Relaxed structures: Pna21 ZnCl2(100) on I41/amd GdVO4(100)

1 cell of ZnCl2(100) on 1 of GdVO4(100), with [001] along [001]; the film is strained by +4.3% and −4.9% in the plane and +1.1% along its normal. The learned potential PET-MAD placed the film on the substrate, for up to three pairs of terminations. DFT then relaxed up to 6 Å on each side of the interface, with the rest of the substrate held and the rest of the film rigid, and the same atoms of each slab alone.

The interface (24 Cl, 12 Gd, 48 O, 12 V and 12 Zn atoms), relaxed in r2SCAN+rVV10:
108
Lattice="6.3167 0 0 0 7.1589 0 0 0 53.76" pbc="T T F"
O 5.899 0 7.21
O 5.159 3.576 7.21
O 3.599 1.302 8.341
O 1.143 2.271 8.341
O 1.143 4.884 8.336
O 3.602 5.85 8.339
V 0.002 3.577 8.394
V 4.741 7.156 8.396
Gd 3.21 3.575 8.527
Gd 1.531 7.156 8.526
O 5.246 3.579 9.767
O 5.814 7.153 9.769
O 2.688 3.58 10.692
O 2.052 7.155 10.694
V 3.167 0 11.998
O 4.253 1.313 12.007
O 0.488 2.265 12.008
V 1.573 3.579 11.997
Gd 4.745 3.579 11.984
O 0.484 4.891 12.008
O 4.253 5.845 12.012
Gd 6.313 7.158 11.986
O 2.066 0 13.297
O 2.671 3.579 13.297
O 5.83 0 14.244
O 5.225 3.579 14.244
Gd 1.579 0 15.56
V 4.737 0 15.56
O 3.646 1.316 15.56
O 1.092 2.263 15.56
V 0 3.579 15.56
Gd 3.158 3.579 15.56
O 1.092 4.895 15.56
O 3.646 5.843 15.56
O 5.83 0 16.876
O 5.225 3.579 16.876
O 2.066 0 17.824
O 2.671 3.579 17.824
Gd 0 0 19.14
V 3.158 0 19.14
O 4.25 1.316 19.14
O 0.487 2.263 19.14
V 1.579 3.579 19.14
Gd 4.737 3.579 19.14
O 0.487 4.895 19.14
O 4.25 5.843 19.14
O 2.066 0 20.456
O 2.671 3.579 20.456
O 5.83 0 21.403
O 5.225 3.579 21.403
Gd 1.583 0 22.707
V 4.74 0 22.712
O 3.651 1.308 22.712
O 1.086 2.265 22.711
Gd 3.154 3.579 22.73
V 6.313 3.579 22.718
O 1.085 4.893 22.715
O 3.652 5.85 22.713
O 5.841 0.001 24.026
O 5.224 3.576 24.034
O 2.089 0 24.979
O 2.677 3.575 24.969
Gd 6.313 7.151 26.239
O 4.253 1.289 26.345
O 0.467 2.24 26.306
V 1.581 3.569 26.304
Gd 4.718 3.571 26.3
O 0.463 4.898 26.322
O 4.258 5.852 26.305
V 3.156 7.146 26.305
O 2.683 3.563 27.537
O 2.015 7.123 27.587
Cl 5.545 3.651 29.035
Cl 5.659 0.008 29.195
Zn 1.681 7.131 29.464
Zn 4.763 1.952 30.195
Cl 2.497 1.827 30.402
Cl 2.429 5.25 30.406
Cl 5.588 1.759 32.325
Zn 1.623 5.266 32.521
Cl 5.668 5.363 32.498
Zn 4.803 3.525 33.527
Cl 2.523 3.481 33.585
Cl 2.424 7.128 33.556
Cl 5.597 3.533 35.659
Zn 1.611 7.12 35.663
Cl 5.652 7.07 35.709
Cl 2.498 1.769 36.719
Zn 4.774 1.722 36.765
Cl 2.44 5.311 36.769
Cl 5.591 1.73 38.878
Zn 1.617 5.3 38.88
Cl 5.658 5.347 38.926
Cl 2.496 3.492 39.941
Zn 4.772 3.542 39.987
Cl 2.435 7.109 39.991
Cl 5.604 3.546 42.089
Zn 1.715 7.068 42.14
Cl 5.733 7.023 42.175
Zn 4.838 1.674 43.148
Cl 2.576 1.775 43.121
Cl 2.383 5.3 43.388
Cl 5.694 1.96 45.252
Zn 1.8 5.744 45.594
Zn 4.667 3.813 45.842
Cl 5.785 5.699 45.808
Cl 2.562 0.345 46.536
Cl 2.594 3.77 46.556

The strained slab of Pna21 ZnCl2(100) alone (24 Cl and 12 Zn atoms), relaxed in r2SCAN+rVV10:
36
Lattice="6.3167 0 0 0 7.1589 0 0 0 30.72" pbc="T T F"
Cl 5.805 0.174 6.638
Cl 5.797 3.908 6.643
Zn 1.571 0.234 7.324
Cl 2.684 2.118 7.314
Zn 5.011 2.156 7.581
Cl 2.589 5.539 7.935
Cl 5.547 1.703 9.795
Zn 1.689 5.246 10.02
Cl 5.745 5.346 10.051
Cl 2.58 3.425 10.98
Zn 4.878 3.479 11.028
Cl 2.448 7.117 11.094
Cl 5.588 3.524 13.185
Zn 1.603 7.11 13.19
Cl 5.643 7.061 13.235
Cl 2.49 1.76 14.245
Zn 4.765 1.712 14.291
Cl 2.431 5.302 14.295
Cl 5.582 1.721 16.404
Zn 1.609 5.29 16.407
Cl 5.65 5.337 16.451
Cl 2.488 3.483 17.467
Zn 4.764 3.533 17.513
Cl 2.427 7.099 17.517
Cl 5.595 3.536 19.615
Cl 5.724 7.013 19.701
Zn 1.707 7.058 19.666
Cl 2.568 1.766 20.647
Zn 4.83 1.665 20.674
Cl 2.374 5.291 20.914
Cl 5.686 1.95 22.778
Zn 1.791 5.735 23.12
Cl 5.776 5.689 23.334
Zn 4.659 3.803 23.368
Cl 2.554 0.336 24.062
Cl 2.585 3.761 24.082
